Relaxed structures from a DFT study of these cases:
- an O vacancy with 2 N in place of 2 O beside it near the interface of amorphous HfO2 on amorphous InGa3Zn2O8
- an O vacancy near the interface of amorphous HfO2 on amorphous InGa3Zn2O8

They can include metastable forms and reference structures, such as a clean host or a free molecule. Learned potentials proposed many of the starting structures, and made any amorphous part.

A periodic cell (Ga30Hf40In10N2O157Zn20), relaxed in r2SCAN:
259
Lattice="11 0 0 0 11 0 0 0 25.96" pbc="T T T"
O 6.266 8.417 0.031
Ga 0.845 4.869 0.186
O 0.617 1.335 0.358
Ga 1.8 9.354 0.536
O 4.5 5.754 0.732
O 4.256 10.977 0.663
O 0.534 8.039 0.814
O 3.429 8.452 0.92
Zn 4.756 1.879 0.974
O 10.249 5.834 0.952
In 9.738 2.419 1.085
O 7.68 9.97 1.347
Zn 7.268 0.853 1.726
O 1.812 5.492 1.685
O 7.16 5.844 1.712
Zn 7.062 7.959 1.797
In 9.771 9.808 1.836
O 1.021 10.35 1.922
Ga 1.391 1.266 2.12
O 6.213 2.579 2.134
Zn 5.717 4.542 2.104
Ga 4.481 9.743 2.091
O 3.144 2.002 2.169
Ga 0.493 6.759 2.271
O 9.021 7.771 2.314
O 0.587 3.005 2.385
O 9.345 0.85 2.479
O 8.887 3.696 2.535
Ga 8.885 5.577 2.507
In 3.457 6.732 2.468
Zn 2.612 3.815 2.693
O 5.213 8.04 2.871
O 5.748 0.015 2.985
O 1.695 7.825 3.167
O 4.233 4.845 3.367
O 3.322 10.132 3.476
Zn 7.575 2.808 3.614
O 10.575 5.772 3.559
Zn 4.051 0.979 3.679
Ga 1.487 9.626 3.728
Ga 0.163 4.043 3.89
O 10.315 9.592 3.983
O 1.165 0.695 4.058
O 8.156 6.01 4.263
Ga 6.738 10.571 4.448
In 10.083 0.751 4.519
In 9.074 7.89 4.476
O 1.894 4.247 4.565
Ga 5.463 7.796 4.718
O 7.108 8.807 4.665
O 8.011 0.891 4.926
O 3.47 6.829 4.859
O 10.238 2.912 5.008
O 6.574 3.52 5.03
Ga 3.479 4.98 5.175
O 3.682 1.881 5.271
Ga 7.223 5.12 5.524
O 1.636 9.267 5.608
O 5.886 6.343 5.723
O 5.882 0.104 5.988
In 1.94 1.043 6.009
Zn 5.072 2.82 6.135
Ga 2.77 7.953 6.116
O 9.736 7.808 6.442
O 4.6 8.559 6.368
O 10.825 0.227 6.559
Zn 0.007 9.227 6.691
Ga 7.46 0.968 6.766
Ga 10.527 3.28 6.782
O 4.085 4.435 6.857
Ga 4.784 10.232 7.137
O 10.554 5.039 7.242
O 1.148 2.539 7.256
O 7.93 5.118 7.254
O 3.081 10.873 7.415
O 9.153 2.194 7.502
O 6.341 2.252 7.485
Zn 5.666 7.079 7.45
Ga 9.153 6.513 7.613
O 2.126 7.299 7.711
O 8.338 10.605 7.758
Ga 9.918 0.531 8.213
Zn 0.956 5.785 8.211
O 7.403 7.514 8.292
In 7.789 3.472 8.58
O 0.459 9.679 8.633
O 5.814 10.281 8.646
Ga 4.174 4.496 8.813
Zn 1.913 2.313 8.922
Ga 7.503 9.297 8.91
Ga 2.264 10.101 8.901
O 4.622 6.413 8.955
Zn 5.493 1.345 9.108
O 3.877 2.674 9.128
O 10.297 6.828 9.154
O 2.36 5.276 9.548
Ga 2.902 7.214 9.469
O 3.597 8.978 9.53
O 7.286 1.752 9.781
O 6.11 4.377 9.76
O 2.115 0.521 9.991
O 9.92 0.881 10.031
Ga 10.81 8.655 10.065
O 9.013 9.149 10.137
O 8.995 4.096 10.235
In 6.414 6.485 10.249
Ga 9.677 5.788 10.59
O 1.437 7.78 10.615
O 6.51 8.743 10.573
O 1.258 2.742 10.674
Ga 4.914 9.764 10.703
O 4.985 0.606 10.865
Ga 8.282 0.883 11.039
Zn 0.55 0.593 11.124
In 3.385 1.839 11.236
Zn 6.782 3.246 11.195
O 8.254 6.704 11.219
Ga 1.765 4.388 11.267
O 3.626 3.96 11.563
O 0.067 5.123 11.592
Ga 8.072 8.626 11.749
O 0.205 9.664 11.841
O 5.236 6.498 11.923
In 9.807 3.139 12.057
O 8.104 10.537 12.293
N 7.813 2.229 12.428
O 4.465 9.25 12.401
Ga 1.257 8.117 12.505
Ga 4.061 5.334 12.665
O 10.777 1.38 12.785
O 2.391 6.385 12.895
O 2.707 0.882 12.951
O 10.727 7.299 13.135
O 1.438 3.744 13.225
Zn 5.683 7.941 13.219
Zn 10.064 10.46 13.238
O 7.601 8.087 13.44
Zn 3.472 10.188 13.664
O 9.773 4.267 13.779
Hf 0.357 5.54 13.783
Hf 7.346 0.933 14.128
Hf 1.418 1.943 14.056
O 2.082 8.654 14.158
N 4.452 5.301 14.462
O 5.606 2.16 14.662
Zn 8.474 6.917 14.682
O 8.892 10.769 14.774
Hf 3.248 6.951 14.868
O 4.925 8.104 15.023
O 0.571 0.032 15.103
Hf 5.837 4.113 15.171
O 7.531 5.106 15.156
O 6.057 10.736 15.293
O 8.358 2.207 15.353
O 1.663 5.681 15.392
O 2.831 2.363 15.518
O 10.121 5.998 15.54
O 0.117 2.506 15.599
O 3.319 10.579 15.561
Hf 9.291 4.056 15.789
Hf 9.911 0.923 16.082
Hf 4.529 1.07 16.098
Hf 1.523 9.575 16.137
O 7.811 7.786 16.34
Hf 6.123 8.975 16.479
O 2.621 7.727 16.693
O 10.943 8.208 16.705
Hf 1.767 3.114 17.129
O 5.538 4.173 17.091
O 10.966 4.247 17.14
Hf 0.677 6.325 17.059
O 10.136 10.491 17.502
O 5.89 1.337 17.6
O 8.41 4.507 17.588
O 5.394 7.318 17.623
Hf 9.126 8.6 17.758
O 9.46 1.978 17.86
O 3.481 2.066 17.91
Hf 6.835 5.85 17.942
O 7.513 9.865 17.858
O 2.169 10.169 17.898
O 2.188 4.931 18.04
O 4.94 9.832 17.992
O 1.005 1.821 18.45
Hf 3.617 8.216 18.485
Hf 5.257 2.969 18.808
O 8.198 7.028 18.821
Hf 9.973 3.789 18.907
O 10.71 5.908 18.91
O 1.608 7.643 19.045
Hf 6.376 0.049 19.215
Hf 10.025 0.544 19.234
Hf 2.643 0.611 19.299
O 6.025 4.948 19.488
O 10.107 8.577 19.563
O 3.781 6.599 19.746
O 6.891 2.225 19.787
Hf 1.742 5.734 19.923
O 4.605 1.031 19.989
O 3.2 9.558 20.135
O 8.333 10.916 20.139
O 8.75 4.658 20.224
O 0.729 10.927 20.177
O 0.664 3.989 20.286
O 9.806 2.209 20.448
O 4.193 3.53 20.453
Hf 9.454 6.609 20.484
Hf 0.93 8.9 20.556
O 6.12 9.832 20.934
O 2.332 1.728 21.108
Hf 4.7 5.413 21.219
Hf 7.591 3.342 21.314
O 0.381 6.894 21.296
O 8.06 7.781 21.381
Hf 0.515 2.38 21.523
O 2.602 5.627 21.76
Hf 8.075 9.726 21.829
Hf 4.344 9.118 21.873
Hf 4.185 2.08 22.001
O 6.606 4.964 22.026
O 5.288 7.257 22.045
O 10.257 9.566 21.954
O 2.267 8.504 22.177
O 4.201 0.028 22.524
O 6.208 2.193 22.503
O 9.117 5.747 22.468
O 8.684 2.862 22.946
O 4.212 4.027 22.92
Hf 7.221 6.74 22.966
O 0.444 3.539 23.125
Hf 1.606 6.82 23.089
O 0.411 0.987 23.215
O 7.183 8.774 23.522
O 8.65 10.829 23.523
Hf 10.648 10.21 23.772
Hf 9.622 4.434 23.896
O 3.141 1.758 24.025
O 0.273 8.242 23.968
O 4.267 8.973 24.022
Hf 7.088 2.222 24.409
O 3.081 6.403 24.413
O 0.289 5.829 24.524
O 5.774 6.004 24.474
Hf 3.896 10.905 24.562
O 6.04 0.35 24.699
Hf 1.242 2.221 24.654
O 8.457 6.581 24.741
Hf 4.12 4.516 24.812
O 1.893 10.302 24.939
O 8.004 3.944 25.08
Hf 7.474 10.003 25.179
O 5.402 3.026 25.408
Hf 10.162 7.389 25.41
Hf 4.615 7.493 25.357
O 10.652 3.513 25.526
O 2.307 3.853 25.473
O 9.582 9.445 25.532
Zn 7.159 5.497 25.812
O 8.19 1.282 25.889

A periodic cell (Ga30Hf40In10N2O157Zn20, charge +1, net moment 1 μB), relaxed in r2SCAN:
259
Lattice="11 0 0 0 11 0 0 0 25.96" pbc="T T T"
Ga 0.82 4.857 0.174
O 0.594 1.306 0.336
Ga 1.8 9.329 0.524
O 4.504 5.741 0.672
O 4.305 10.969 0.651
O 0.54 8.01 0.789
O 10.228 5.822 0.942
O 3.448 8.448 0.89
Zn 4.749 1.874 0.965
In 9.686 2.429 1.067
O 7.644 9.959 1.329
O 1.802 5.517 1.643
O 7.156 5.847 1.685
Zn 7.256 0.841 1.758
Zn 7.048 7.957 1.776
In 9.746 9.793 1.819
O 0.996 10.333 1.898
Zn 5.712 4.543 2.015
Ga 1.365 1.262 2.092
O 3.121 2.002 2.14
O 6.186 2.59 2.142
Ga 4.524 9.759 2.092
O 0.539 3.004 2.314
Ga 0.468 6.755 2.263
O 9.001 7.767 2.309
O 9.324 0.831 2.436
In 3.457 6.782 2.392
Ga 8.847 5.572 2.52
O 8.844 3.687 2.563
Zn 2.575 3.831 2.562
O 5.253 8.058 2.846
O 5.754 0.037 3.033
O 4.218 4.871 3.24
O 1.67 7.827 3.16
O 3.322 10.163 3.424
O 10.53 5.77 3.543
Zn 4.035 1.021 3.676
Zn 7.469 2.884 3.658
Ga 1.504 9.649 3.675
Ga 0.122 4.033 3.821
O 1.154 0.714 4.026
O 10.27 9.597 3.988
O 8.1 6.015 4.291
In 10.048 0.756 4.448
O 1.86 4.289 4.419
In 9.014 7.902 4.465
Ga 6.692 10.6 4.535
O 3.562 6.922 4.742
Ga 5.48 7.763 4.721
O 7.079 8.834 4.718
O 7.963 0.963 4.901
O 10.234 2.888 4.956
Ga 3.46 5.04 4.959
O 6.546 3.572 5.154
O 3.703 1.872 5.309
O 1.683 9.344 5.549
Ga 7.276 5.154 5.669
O 5.881 6.335 5.818
In 1.942 1.044 6.003
Ga 2.774 7.987 6.033
O 5.884 0.17 6.097
Zn 4.936 2.983 6.264
O 9.819 7.746 6.38
O 4.564 8.638 6.358
O 10.761 0.241 6.466
Zn 0.009 9.247 6.515
Ga 7.419 1.212 6.711
Ga 10.515 3.22 6.72
O 3.714 4.537 6.695
O 0.027 4.941 7.058
Ga 4.741 10.29 7.192
O 1.166 2.54 7.295
O 8.235 5.096 7.301
Ga 9.736 6.223 7.374
O 9.062 2.272 7.462
Zn 1.944 4.962 7.491
O 2.194 7.108 7.53
Zn 5.349 7.096 7.462
O 3.036 10.913 7.463
O 6.333 2.439 7.563
O 8.194 10.736 7.757
Ga 9.822 0.555 8.063
O 6.993 7.819 8.281
O 0.532 9.488 8.44
In 7.792 3.492 8.841
O 5.637 10.455 8.825
Ga 7.408 9.503 8.93
Ga 2.232 10.073 8.912
Zn 5.55 1.475 9.12
Zn 1.099 2.012 9.098
O 4.507 6.404 9.112
O 10.181 6.71 9.115
O 4.035 2.711 9.278
Ga 2.698 7.164 9.355
O 2.312 5.246 9.502
O 3.558 8.918 9.524
O 10.435 1.083 9.629
Ga 4.305 4.508 9.575
Ga 10.755 8.409 9.694
O 6.272 4.656 9.886
O 7.303 1.804 10.024
In 6.416 6.812 10.031
O 2.038 0.373 10.132
O 9.093 9.158 10.101
O 9.18 3.96 10.389
Ga 9.77 5.669 10.591
O 1.307 7.886 10.61
O 6.612 8.93 10.694
Ga 4.891 9.822 10.682
O 1.378 2.764 10.788
O 5.015 0.72 11.128
In 3.244 1.834 11.121
Zn 0.308 0.361 11.178
Ga 1.732 4.474 11.18
O 8.251 6.553 11.21
O 3.702 4.24 11.435
O 0.243 5.439 11.626
Ga 8.286 8.468 11.617
Ga 6.603 1.625 11.691
Zn 6.846 4.794 11.88
O 5.64 6.419 12.05
O 0.023 9.697 12.131
In 9.182 2.884 12.258
O 4.446 9.228 12.369
Ga 1.093 8.179 12.521
Ga 4.077 5.584 12.595
O 7.458 0.317 12.659
O 10.585 1.425 12.791
N 7.03 3.148 12.828
O 2.622 0.908 12.922
O 2.485 6.56 12.873
O 1.58 3.82 13.215
Zn 5.893 8.202 13.206
O 10.642 7.309 13.331
O 7.844 8.38 13.343
Zn 3.363 10.212 13.575
Zn 10.133 10.509 13.58
O 9.797 4.226 13.721
Hf 0.386 5.464 13.76
Hf 1.341 2.007 13.974
O 2.001 8.672 14.171
N 4.472 5.272 14.422
Hf 7.188 0.74 14.533
Zn 9.031 7.403 14.61
O 5.456 1.946 14.832
Hf 3.217 7.079 14.866
O 5.046 7.916 14.93
Hf 5.981 3.913 14.964
O 8.849 10.651 15.015
O 0.529 0.036 15.081
O 1.741 5.679 15.347
O 8.36 2.209 15.396
O 7.497 5.072 15.364
O 5.928 10.505 15.44
O 2.725 2.254 15.516
O 10.193 5.935 15.543
O 3.262 10.466 15.498
O 0.078 2.509 15.571
Hf 9.3 4.075 15.795
Hf 9.92 0.94 16.172
Hf 4.355 0.956 16.217
O 7.948 7.829 16.185
Hf 1.458 9.598 16.187
Hf 6.179 8.807 16.553
O 2.63 7.768 16.685
O 10.95 8.138 16.656
O 5.612 3.944 16.926
Hf 1.762 3.074 17.137
O 10.991 4.202 17.144
Hf 0.717 6.26 17.056
O 5.409 7.158 17.532
O 10.277 10.435 17.517
O 5.859 1.195 17.61
O 8.479 4.352 17.628
Hf 6.872 5.66 17.75
Hf 9.162 8.542 17.749
O 9.439 1.865 17.931
O 3.469 2.031 17.921
O 7.545 9.774 17.88
O 2.23 10.252 17.861
O 2.209 4.91 18.013
O 4.989 9.67 18.074
O 0.98 1.818 18.462
Hf 3.639 8.133 18.501
O 8.225 6.911 18.677
Hf 5.299 2.901 18.758
Hf 10.022 3.691 18.924
O 10.739 5.859 18.895
O 1.618 7.609 19.021
Hf 6.372 10.974 19.241
Hf 10.034 0.436 19.289
O 6.042 4.848 19.336
Hf 2.639 0.585 19.352
O 10.11 8.533 19.554
O 3.798 6.525 19.71
O 6.902 2.14 19.771
Hf 1.737 5.687 19.921
O 4.599 0.966 19.994
O 3.183 9.494 20.126
O 8.323 10.851 20.149
O 8.788 4.572 20.213
O 0.764 10.865 20.19
O 0.686 3.947 20.289
O 4.235 3.476 20.419
Hf 9.436 6.545 20.43
O 9.83 2.126 20.476
Hf 0.943 8.838 20.572
O 6.117 9.794 20.973
O 2.332 1.722 21.122
Hf 4.71 5.354 21.18
Hf 7.604 3.272 21.292
O 0.375 6.842 21.274
O 8.043 7.733 21.309
Hf 0.517 2.357 21.559
O 2.614 5.598 21.74
Hf 8.082 9.666 21.835
O 6.615 4.921 21.937
Hf 4.34 9.081 21.877
O 10.264 9.536 21.942
Hf 4.198 2.051 21.994
O 5.282 7.213 22.013
O 2.261 8.456 22.179
O 9.112 5.714 22.418
O 4.167 0.002 22.511
O 6.215 2.158 22.487
O 4.222 4.002 22.889
Hf 7.224 6.692 22.917
O 8.679 2.845 22.95
O 0.445 3.536 23.133
Hf 1.594 6.77 23.082
O 0.416 0.965 23.217
O 7.224 8.708 23.511
O 8.659 10.792 23.517
Hf 10.651 10.184 23.768
Hf 9.598 4.435 23.897
O 3.147 1.748 24.032
O 0.268 8.215 23.956
O 4.279 8.955 24
Hf 7.084 2.198 24.403
O 5.788 5.967 24.424
O 3.086 6.375 24.381
O 0.281 5.809 24.513
O 6.041 0.319 24.65
Hf 3.898 10.89 24.552
Hf 1.239 2.208 24.66
O 8.487 6.492 24.688
Hf 4.111 4.488 24.787
O 1.904 10.278 24.932
O 8.003 3.906 25.1
Hf 7.468 9.983 25.168
Hf 4.635 7.464 25.314
O 5.398 3.008 25.396
Hf 10.152 7.37 25.4
O 10.638 3.496 25.513
O 2.3 3.84 25.479
O 9.574 9.417 25.53
Zn 7.162 5.486 25.785
O 8.16 1.254 25.887
O 6.29 8.372 25.944

A periodic cell (Ga30Hf40In10N2O157Zn20, charge +1, net moment 1 μB), relaxed in r2SCAN:
259
Lattice="11 0 0 0 11 0 0 0 25.96" pbc="T T T"
Ga 0.829 4.83 0.197
O 0.613 1.289 0.314
Ga 1.812 9.304 0.521
O 4.496 5.728 0.691
O 4.303 10.959 0.653
O 0.611 7.936 0.757
O 10.229 5.787 0.95
O 3.466 8.442 0.907
Zn 4.747 1.867 0.963
In 9.672 2.44 1.065
O 7.649 9.951 1.34
O 1.812 5.502 1.663
O 7.167 5.859 1.675
Zn 7.253 0.841 1.759
Zn 7.065 7.957 1.794
In 9.758 9.823 1.816
O 0.995 10.312 1.875
Zn 5.722 4.556 2.05
Ga 1.368 1.266 2.072
O 3.123 2.012 2.134
Ga 4.53 9.755 2.103
O 6.169 2.593 2.154
O 0.531 3.006 2.3
Ga 0.469 6.743 2.271
O 9.063 7.789 2.268
O 9.325 0.844 2.436
In 3.456 6.794 2.427
Ga 8.852 5.548 2.514
O 8.817 3.671 2.575
Zn 2.617 3.84 2.582
O 5.257 8.061 2.883
O 5.76 0.039 3.034
O 1.657 7.825 3.182
O 4.238 4.919 3.284
O 3.316 10.176 3.415
O 10.525 5.756 3.551
Zn 4.049 1.033 3.664
Zn 7.452 2.856 3.686
Ga 1.497 9.651 3.673
Ga 0.154 4.03 3.828
O 1.154 0.718 3.99
O 10.306 9.624 3.986
O 8.063 6.078 4.225
O 1.891 4.299 4.409
In 9.048 7.923 4.425
In 10.057 0.793 4.453
Ga 6.716 10.609 4.526
O 7.113 8.846 4.707
O 3.551 6.963 4.81
Ga 5.497 7.784 4.768
O 7.971 0.994 4.892
O 10.28 2.905 4.983
Ga 3.457 5.077 5.004
O 6.504 3.63 5.13
O 3.717 1.861 5.308
Ga 7.275 5.202 5.61
O 1.74 9.421 5.578
O 5.895 6.373 5.879
In 1.963 0.964 5.963
O 5.946 0.139 6.109
Ga 2.825 8.058 6.115
Zn 4.939 2.988 6.26
O 9.92 7.757 6.303
O 4.618 8.658 6.426
O 10.758 0.257 6.461
Zn 0.023 9.303 6.509
Ga 7.484 1.153 6.746
O 3.705 4.574 6.747
Ga 10.6 3.226 6.753
O 0.144 4.95 7.059
O 8.345 5.104 7.143
Ga 4.813 10.312 7.24
O 1.183 2.415 7.281
Ga 9.82 6.229 7.283
O 9.113 2.284 7.454
O 6.336 2.379 7.527
O 3.123 10.986 7.503
Zn 2.001 5.198 7.578
Zn 5.459 7.111 7.579
O 2.248 7.243 7.659
O 8.293 10.762 7.807
Ga 9.932 0.645 8.127
O 7.117 7.734 8.367
O 0.583 9.664 8.458
In 7.761 3.578 8.669
Ga 7.486 9.45 8.929
O 5.723 10.467 8.86
Zn 1.972 2.281 8.956
O 10.317 6.81 8.976
Ga 2.299 10.189 8.951
Zn 5.561 1.532 9.157
O 3.933 2.716 9.183
O 4.585 6.572 9.274
Ga 4.341 4.537 9.541
O 6.219 4.672 9.548
Ga 2.812 7.279 9.514
O 2.451 5.356 9.611
Ga 10.778 8.493 9.602
O 10.481 1.151 9.75
O 3.553 9.044 9.66
O 9.367 4.122 9.906
O 7.348 1.976 10.008
O 9.128 9.231 10.009
O 2.135 0.523 10.161
In 6.545 6.669 10.196
Ga 9.857 5.79 10.436
O 1.5 3.04 10.691
O 1.225 7.968 10.682
O 6.686 8.907 10.716
Ga 5.025 9.877 10.711
Zn 0.471 0.159 11.149
O 5.093 0.824 11.128
In 10.414 2.829 11.096
O 8.453 6.677 11.17
In 3.303 1.916 11.364
Ga 1.991 4.746 11.416
O 3.94 4.031 11.453
O 0.177 5.27 11.564
Ga 8.409 8.537 11.596
Ga 6.727 1.781 11.665
O 10.648 9.694 12.134
O 5.999 6.208 12.268
O 4.601 9.295 12.398
O 2.768 6.225 12.517
Ga 0.812 8.284 12.526
O 7.566 0.465 12.637
O 10.653 1.392 12.554
Ga 4.443 5.28 12.72
O 2.507 0.883 12.971
Zn 7.414 4.922 13.028
N 6.471 3.044 13.097
Zn 9.43 10.894 13.124
O 1.315 3.707 13.225
Zn 5.943 8.134 13.236
O 10.547 7.199 13.289
O 7.887 8.447 13.316
O 9.251 4.354 13.427
Zn 3.319 10.142 13.477
Hf 0.045 5.277 13.685
O 1.971 8.553 13.937
Hf 1.143 1.897 14.112
Hf 6.86 0.868 14.509
N 4.262 5.077 14.543
Zn 9.075 7.516 14.619
Hf 3.166 6.873 14.683
O 4.972 7.873 14.912
O 8.583 10.75 14.918
O 5.043 1.786 15.139
O 10.407 2.508 15.104
O 7.233 4.939 15.127
O 1.494 5.769 15.121
O 0.396 0.085 15.192
Hf 5.584 3.777 15.203
O 3.106 10.386 15.358
O 10.003 5.782 15.514
O 5.863 10.43 15.455
O 7.875 2.19 15.571
O 2.252 2.334 15.709
Hf 8.992 3.981 15.656
Hf 9.678 0.883 16.088
Hf 1.402 9.561 16.119
O 7.951 7.827 16.161
Hf 4.304 0.48 16.53
Hf 6.127 8.685 16.462
O 2.578 7.689 16.568
O 10.857 8.081 16.594
Hf 0.618 6.171 16.908
O 0.019 3.994 17.047
O 5.503 3.99 17.182
Hf 1.834 3.082 17.439
O 8.386 4.385 17.537
O 10.076 10.4 17.52
O 5.388 7.137 17.612
O 5.912 1.115 17.731
Hf 9.091 8.517 17.784
O 4.757 9.696 17.758
O 2.188 10.319 17.757
O 9.399 1.873 17.886
O 2.195 5.037 17.937
O 3.482 1.89 18.019
Hf 6.769 5.62 17.961
O 7.388 9.634 17.973
Hf 3.565 8.064 18.412
O 0.924 1.716 18.615
O 8.152 6.896 18.73
Hf 9.961 3.686 18.823
O 10.683 5.813 18.798
Hf 5.291 2.792 18.866
O 1.591 7.637 19.012
Hf 10.106 0.489 19.234
Hf 6.485 10.975 19.331
Hf 2.642 0.475 19.445
O 6.04 4.788 19.55
O 10.083 8.444 19.568
O 3.76 6.486 19.709
O 6.94 2.101 19.855
Hf 1.715 5.718 19.883
O 4.631 0.914 20.072
O 0.727 3.92 20.148
O 8.735 4.56 20.138
O 3.236 9.46 20.062
O 0.762 10.765 20.196
O 8.408 10.829 20.162
Hf 9.419 6.5 20.409
O 9.809 2.163 20.468
O 4.167 3.425 20.451
Hf 0.884 8.78 20.593
O 6.154 9.749 20.991
O 2.318 1.658 21.151
Hf 4.671 5.312 21.228
Hf 7.628 3.29 21.338
O 0.353 6.776 21.258
O 8.065 7.692 21.342
Hf 0.518 2.397 21.512
O 2.574 5.55 21.725
Hf 4.346 9.034 21.861
Hf 8.13 9.63 21.858
Hf 4.194 2.009 22.032
O 6.586 4.882 22.039
O 5.282 7.178 22.011
O 10.277 9.477 21.97
O 2.27 8.4 22.142
O 9.092 5.615 22.38
O 6.205 2.145 22.51
O 4.156 10.95 22.514
O 4.193 3.981 22.916
Hf 7.23 6.657 22.925
O 8.668 2.819 22.997
O 0.44 3.546 23.097
Hf 1.598 6.723 23.087
O 0.409 0.963 23.191
O 7.256 8.681 23.531
O 8.69 10.764 23.53
Hf 10.685 10.169 23.783
Hf 9.592 4.428 23.926
O 3.152 1.706 24.037
O 0.277 8.181 23.955
O 4.287 8.914 23.994
Hf 7.079 2.181 24.418
O 3.096 6.359 24.377
O 0.287 5.781 24.526
O 5.795 5.959 24.451
O 6.045 0.289 24.647
Hf 1.237 2.193 24.635
Hf 3.903 10.847 24.554
O 8.525 6.428 24.665
Hf 4.112 4.479 24.814
O 1.9 10.237 24.915
O 8.022 3.866 25.161
Hf 7.484 9.972 25.177
Hf 4.646 7.449 25.336
O 5.398 2.992 25.4
Hf 10.168 7.355 25.415
O 10.653 3.468 25.504
O 2.303 3.82 25.478
O 9.608 9.402 25.546
Zn 7.172 5.463 25.789
O 8.159 1.219 25.892
O 6.298 8.365 25.956
